Relaxed structures: GaSb/Al0.75Ga0.25As0.4375Sb0.5625 on GaSb(001)

Each layer is strained to the substrate's lattice, and an alloy is one quasirandom cell.

Bulk Al0.75Ga0.25As0.4375Sb0.5625, strained in its (001) plane (12 Al, 7 As, 4 Ga and 9 Sb atoms), relaxed in r2SCAN+rVV10:
32
Lattice="8.6394 0 0 0 8.6394 0 0 0 11.5159" pbc="T T T"
Al 0.109 4.329 0.631
Al 0.015 8.63 0.728
Al 4.19 4.34 0.803
Al 4.323 8.618 0.898
As 2.098 4.344 2.129
Sb 6.518 4.336 2.128
As 2.117 8.623 2.119
As 6.536 8.613 2.116
Al 2.13 2.158 3.4
Al 6.499 2.031 3.506
Ga 2.06 6.493 3.502
Ga 6.591 6.584 3.585
Sb 0.031 2.137 4.992
Sb 4.281 2.118 4.98
As 0.036 6.518 4.972
Sb 4.296 6.516 4.981
Ga 0.008 4.428 6.342
Al 0.112 8.536 6.447
Al 4.319 4.321 6.476
Al 4.186 8.633 6.592
Sb 2.101 4.337 7.948
Sb 6.546 4.344 7.946
Sb 6.526 8.62 7.939
As 2.09 8.62 7.952
Al 2.028 2.042 9.368
Al 2.041 6.596 9.39
Al 6.624 2.154 9.478
Ga 6.591 6.488 9.487
Sb 4.292 2.129 10.84
Sb 4.295 6.511 10.833
As 0.044 2.127 10.878
As 0.035 6.513 10.868

A superlattice of the two layers (18 Al, 11 As, 30 Ga and 37 Sb atoms), relaxed in r2SCAN:
96
Lattice="8.6394 0 0 0 8.6394 0 0 0 35.6135" pbc="T T T"
Ga 0.001 4.429 0.708
Ga 0.026 8.538 0.748
Ga 4.323 4.324 0.757
Ga 4.295 8.635 0.798
Sb 2.151 4.346 2.268
Sb 6.492 4.346 2.268
Sb 2.148 8.614 2.321
Sb 6.491 8.616 2.273
Ga 2.137 2.173 3.795
Ga 6.503 2.161 3.779
Ga 2.168 6.466 3.844
Ga 6.475 6.48 3.827
Sb 4.324 2.164 5.305
Sb 8.637 2.164 5.345
Sb 4.325 6.476 5.362
Sb 8.637 6.475 5.353
Ga 0.001 0.001 6.874
Ga 4.321 0.012 6.865
Ga 4.323 4.307 6.869
Ga 8.638 4.319 6.879
Sb 2.162 0.004 8.402
Sb 6.479 0.004 8.402
Sb 2.162 4.315 8.403
Sb 6.478 4.315 8.402
Ga 2.16 2.16 9.938
Ga 6.481 2.163 9.933
Ga 2.163 6.479 9.933
Ga 6.479 6.476 9.928
Sb 4.325 2.164 11.461
Sb 8.636 2.164 11.464
Sb 4.325 6.475 11.462
Sb 8.637 6.476 11.465
Ga 4.332 0.002 12.981
Ga 8.627 0.004 12.988
Ga 0.001 4.317 13.007
Ga 4.32 4.319 13
Sb 2.164 0.006 14.485
Sb 6.475 0.006 14.536
Sb 2.164 4.315 14.536
Sb 6.476 4.316 14.537
Ga 2.173 2.133 16.047
Ga 2.16 6.508 16.022
Ga 6.469 2.163 16.085
Ga 6.48 6.479 16.061
Sb 0.019 2.143 17.583
Sb 4.302 2.145 17.627
Sb 0.019 6.498 17.568
Sb 4.3 6.499 17.566
Al 0.103 4.328 19.086
Al 4.207 4.354 19.112
Al 0.008 8.632 19.154
Al 4.313 8.608 19.178
As 2.143 4.347 20.506
Sb 6.486 4.338 20.527
As 2.146 8.622 20.487
As 6.494 8.608 20.486
Al 2.159 2.157 21.777
Al 6.471 2.022 21.887
Ga 2.084 6.497 21.889
Ga 6.566 6.588 21.972
Sb 0.031 2.135 23.342
As 0.034 6.521 23.339
Sb 4.28 2.114 23.39
Sb 4.295 6.519 23.396
Ga 0.006 4.426 24.714
Al 0.108 8.541 24.819
Al 4.317 4.319 24.876
Al 4.181 8.633 24.997
Sb 2.093 4.335 26.334
Sb 6.55 4.34 26.335
As 2.079 8.62 26.338
Sb 6.528 8.621 26.329
Al 2.025 2.039 27.756
Al 2.038 6.596 27.776
Al 6.628 2.152 27.87
Ga 6.596 6.488 27.876
Sb 4.289 2.128 29.231
Sb 4.291 6.513 29.224
As 0.048 2.123 29.266
As 0.039 6.514 29.258
Al 0.116 4.327 30.531
Al 0.017 8.63 30.637
Al 4.177 4.338 30.709
Al 4.32 8.62 30.812
Sb 6.523 4.334 32.005
As 2.112 8.625 32.041
As 6.54 8.613 32.03
As 2.09 4.34 32.05
Al 2.122 2.154 33.329
Al 6.514 2.047 33.399
Ga 2.048 6.497 33.433
Ga 6.606 6.562 33.478
Sb 0.018 2.145 34.929
Sb 4.301 2.141 34.864
As 0.016 6.503 34.905
Sb 4.316 6.498 34.867
